Relaxed structures: Pnma SnSe(100) on R-3m CaGa2As2(11-20)

6 cells of SnSe(100) on 2 of CaGa2As2(11-20), with [02-1] along [2-201]; the film is strained by +0.9% and −0.4% in the plane and +0.0% along its normal. The learned potential PET-MAD placed the film on the substrate, for up to three pairs of terminations. DFT then relaxed up to 6 Å on each side of the interface, with the rest of the substrate held and the rest of the film rigid, and the same atoms of each slab alone.

The interface (48 As, 24 Ca, 48 Ga, 48 Se and 48 Sn atoms), relaxed in r2SCAN+rVV10:
216
Lattice="-4.5912 8.2967 0 -9.1824 -8.2967 0 0 0 60.48" pbc="T T F"
As -12.54 -1.856 7.633
As -5.653 -1.856 7.633
As -8.13 1.868 7.642
As -1.244 1.868 7.642
Ca -10.333 0.003 7.857
Ca -3.446 0.003 7.857
Ga -8.41 -5.315 8.115
Ga -7.66 -2.998 8.101
Ga -6.114 2.981 8.115
Ga -5.364 5.299 8.101
Ca -6.89 0 9.639
Ca -0.003 0 9.639
Ga -11.54 -2.928 9.663
Ga -4.653 -2.928 9.663
As -9.187 -1.909 9.728
As -2.3 -1.909 9.728
As -11.467 1.905 9.743
As -4.58 1.905 9.743
Ga -9.12 2.933 9.671
Ga -2.233 2.933 9.671
Ga -8.075 -5.37 11.75
Ga -7.998 -2.921 11.744
As -12.608 -1.906 11.735
As -5.721 -1.906 11.735
Ca -10.331 -0.005 11.747
Ca -3.444 -0.005 11.747
As -8.052 1.905 11.737
As -1.165 1.905 11.737
Ga -5.779 2.927 11.75
Ga -5.703 5.376 11.744
Ga -11.478 -2.937 13.713
Ga -4.591 -2.937 13.713
As -9.182 -1.917 13.713
As -2.296 -1.917 13.713
Ca -6.887 0 13.713
Ca 0 0 13.713
As -11.478 1.917 13.713
As -4.591 1.917 13.713
Ga -9.182 2.937 13.713
Ga -2.296 2.937 13.713
Ga -8.035 -5.36 15.701
Ga -8.035 -2.937 15.701
As -12.626 -1.917 15.701
As -5.739 -1.917 15.701
Ca -10.33 0 15.701
Ca -3.443 0 15.701
As -8.035 1.917 15.701
As -1.148 1.917 15.701
Ga -5.739 2.937 15.701
Ga -5.739 5.36 15.701
Ga -11.478 -2.937 17.689
Ga -4.591 -2.937 17.689
As -9.182 -1.917 17.689
As -2.296 -1.917 17.689
Ca -6.887 0 17.689
Ca 0 0 17.689
As -11.478 1.917 17.689
As -4.591 1.917 17.689
Ga -9.182 2.937 17.689
Ga -2.296 2.937 17.689
Ga -8.035 -5.36 19.677
Ga -8.035 -2.937 19.677
As -12.626 -1.917 19.677
As -5.739 -1.917 19.677
Ca -10.33 0 19.677
Ca -3.443 0 19.677
As -8.035 1.917 19.677
As -1.148 1.917 19.677
Ga -5.739 2.937 19.677
Ga -5.739 5.36 19.677
Ga -11.478 -2.937 21.665
Ga -4.591 -2.937 21.665
As -9.182 -1.917 21.665
As -2.296 -1.917 21.665
Ca -6.887 0 21.665
Ca 0 0 21.665
As -11.478 1.917 21.665
As -4.591 1.917 21.665
Ga -9.182 2.937 21.665
Ga -2.296 2.937 21.665
Ga -8.035 -5.36 23.653
Ga -8.035 -2.937 23.653
As -12.626 -1.917 23.653
As -5.739 -1.917 23.653
Ca -10.33 0 23.653
Ca -3.443 0 23.653
As -8.035 1.917 23.653
As -1.148 1.917 23.653
Ga -5.739 2.937 23.653
Ga -5.739 5.36 23.653
Ca -9.181 -8.287 25.65
Ga -4.585 -2.906 25.64
As -9.174 -1.916 25.639
As -2.308 -1.862 25.613
Ca -6.887 -0.009 25.629
As -11.502 1.939 25.646
As -4.565 1.851 25.604
Ga -9.213 2.954 25.617
Ga -11.461 -2.936 25.659
Ga -2.297 2.906 25.663
Ga -5.723 2.948 27.495
Ga -5.724 5.351 27.515
As -12.636 -1.894 27.63
As -8.028 1.94 27.559
Ga -8.036 -5.352 27.697
Ga -8.061 -2.912 27.694
As -5.764 -1.85 27.669
Ca -10.34 0.03 27.656
As -1.118 1.821 27.711
Ca -3.424 -0.042 27.787
Ga -4.39 -3.159 29.203
Ga -2.475 3.128 29.261
Ga -11.267 -2.811 29.556
As -9.095 -1.744 29.615
As -11.573 1.855 29.65
As -4.644 2.112 29.579
Ga -9.305 2.782 29.566
Ca -6.94 0.222 29.697
As -6.801 6.056 29.66
Ca -4.519 8.076 29.958
Sn -5.912 3.823 31.394
Se -8.05 2.108 31.536
Se -12.423 -2.22 31.663
Sn -10.206 -0.836 32.201
Sn -7.03 -5.506 32.298
Sn -2.184 2.923 32.481
Sn -6.598 -1.296 32.648
Se -9.226 -7.147 32.67
Sn -2.494 -1.192 32.738
Se -4.574 -3.027 32.826
Se -8.677 -3.121 32.936
Se -4.152 1.003 32.926
Se -11.088 -0.952 35.122
Se -6.563 3.207 35.161
Se -1.987 3.25 35.204
Se -6.592 -0.901 35.302
Se -6.653 -5.205 35.401
Sn -9.382 -7.216 35.478
Se -2.033 -1.033 35.457
Sn -4.831 -3.144 35.584
Sn -9.302 -3.02 35.625
Sn -4.761 1.194 35.603
Sn -4.99 5.119 36.039
Sn -9.577 1.076 36.055
Sn -8.184 -5.144 38.289
Sn -12.775 -0.995 38.289
Sn -8.184 -0.995 38.289
Sn -3.593 -0.995 38.289
Sn -8.184 3.153 38.289
Sn -3.593 3.153 38.289
Se -10.964 -3.083 38.624
Se -6.373 -3.083 38.624
Se -10.964 1.066 38.624
Se -6.373 1.066 38.624
Se -1.782 1.065 38.624
Se -6.373 5.214 38.624
Se -8.665 -5.154 41.015
Se -8.665 -1.006 41.015
Se -4.074 -1.006 41.015
Se -8.665 3.143 41.015
Se -4.074 3.143 41.015
Se -4.073 7.291 41.015
Sn -10.478 -3.071 41.349
Sn -5.887 -3.071 41.349
Sn -10.478 1.077 41.349
Sn -5.887 1.077 41.349
Sn -1.296 1.077 41.349
Sn -5.887 5.225 41.349
Sn -7.011 -5.141 44.028
Sn -11.602 -0.993 44.028
Sn -7.011 -0.993 44.028
Sn -2.42 -0.993 44.028
Sn -7.011 3.155 44.028
Sn -2.42 3.155 44.028
Se -8.821 -7.2 44.372
Se -8.821 -3.052 44.372
Se -4.23 -3.052 44.372
Se -8.821 1.097 44.372
Se -4.23 1.097 44.372
Se -4.23 5.245 44.372
Se -6.528 -5.126 46.754
Se -11.119 -0.977 46.754
Se -6.528 -0.977 46.754
Se -1.937 -0.977 46.754
Se -6.528 3.171 46.754
Se -1.937 3.171 46.754
Sn -9.308 -7.214 47.098
Sn -9.308 -3.066 47.098
Sn -4.717 -3.066 47.098
Sn -9.308 1.083 47.098
Sn -4.717 1.083 47.098
Sn -4.717 5.231 47.098
Sn -8.246 -5.128 49.843
Sn -12.837 -0.979 49.843
Sn -8.246 -0.979 49.843
Sn -3.654 -0.979 49.843
Sn -8.246 3.169 49.843
Sn -3.654 3.169 49.843
Se -11 -3.055 50.13
Se -6.409 -3.055 50.13
Se -11 1.093 50.13
Se -6.409 1.093 50.13
Se -1.817 1.093 50.13
Se -6.409 5.241 50.13
Se -8.705 -5.126 52.537
Se -8.705 -0.978 52.537
Se -4.114 -0.978 52.537
Se -8.705 3.171 52.537
Se -4.114 3.171 52.537
Se -4.113 7.319 52.537
Sn -10.547 -3.053 52.828
Sn -5.955 -3.053 52.828
Sn -10.547 1.095 52.828
Sn -5.955 1.095 52.828
Sn -1.364 1.095 52.828
Sn -5.955 5.244 52.828

The strained slab of Pnma SnSe(100) alone (48 Se and 48 Sn atoms), relaxed in r2SCAN+rVV10:
96
Lattice="-4.5912 8.2967 0 -9.1824 -8.2967 0 0 0 33.6" pbc="T T F"
Sn -6.932 -5.154 6.698
Sn -11.524 -1.005 6.698
Sn -6.933 -1.005 6.698
Sn -2.341 -1.004 6.698
Sn -6.933 3.143 6.698
Sn -2.342 3.144 6.698
Se -8.775 -7.227 6.976
Se -8.775 -3.079 6.976
Se -4.184 -3.078 6.976
Se -8.775 1.069 6.976
Se -4.184 1.07 6.976
Se -4.184 5.218 6.976
Se -6.48 -5.151 9.378
Se -11.071 -1.003 9.378
Se -6.48 -1.003 9.378
Se -1.889 -1.002 9.378
Se -6.48 3.146 9.378
Se -1.889 3.146 9.378
Sn -9.237 -7.227 9.678
Sn -9.237 -3.079 9.678
Sn -4.646 -3.078 9.678
Sn -9.237 1.07 9.678
Sn -4.646 1.07 9.678
Sn -4.646 5.219 9.678
Sn -8.182 -5.139 12.403
Sn -12.773 -0.991 12.403
Sn -8.182 -0.991 12.403
Sn -3.59 -0.991 12.403
Sn -8.182 3.157 12.403
Sn -3.59 3.157 12.403
Se -10.962 -3.079 12.738
Se -6.371 -3.079 12.738
Se -10.962 1.07 12.738
Se -6.371 1.07 12.738
Se -1.779 1.07 12.738
Se -6.371 5.218 12.738
Se -8.662 -5.15 15.129
Se -8.662 -1.002 15.129
Se -4.071 -1.001 15.129
Se -8.662 3.147 15.129
Se -4.071 3.147 15.129
Se -4.071 7.295 15.129
Sn -10.476 -3.067 15.463
Sn -5.885 -3.067 15.463
Sn -10.476 1.081 15.463
Sn -5.884 1.081 15.463
Sn -1.293 1.081 15.463
Sn -5.885 5.23 15.463
Sn -7.008 -5.137 18.141
Sn -11.6 -0.989 18.141
Sn -7.008 -0.989 18.141
Sn -2.417 -0.989 18.141
Sn -7.008 3.16 18.141
Sn -2.417 3.16 18.141
Se -8.819 -7.196 18.486
Se -8.819 -3.047 18.486
Se -4.228 -3.047 18.486
Se -8.819 1.101 18.486
Se -4.228 1.101 18.486
Se -4.228 5.249 18.486
Se -6.526 -5.122 20.867
Se -11.117 -0.973 20.867
Se -6.526 -0.973 20.867
Se -1.934 -0.973 20.867
Se -6.526 3.175 20.867
Se -1.934 3.175 20.867
Sn -9.306 -7.21 21.211
Sn -9.306 -3.061 21.211
Sn -4.715 -3.061 21.211
Sn -9.306 1.087 21.211
Sn -4.715 1.087 21.211
Sn -4.715 5.235 21.211
Sn -8.243 -5.124 23.956
Sn -12.835 -0.975 23.956
Sn -8.243 -0.975 23.956
Sn -3.652 -0.975 23.956
Sn -8.243 3.173 23.956
Sn -3.652 3.173 23.956
Se -10.997 -3.051 24.244
Se -6.406 -3.051 24.244
Se -10.997 1.097 24.244
Se -6.406 1.097 24.244
Se -1.815 1.097 24.244
Se -6.406 5.245 24.244
Se -8.702 -5.122 26.65
Se -8.702 -0.974 26.65
Se -4.111 -0.974 26.65
Se -8.702 3.175 26.65
Se -4.111 3.175 26.65
Se -4.111 7.323 26.65
Sn -10.544 -3.049 26.941
Sn -5.953 -3.049 26.941
Sn -10.544 1.099 26.941
Sn -5.953 1.099 26.941
Sn -1.362 1.099 26.941
Sn -5.953 5.248 26.941
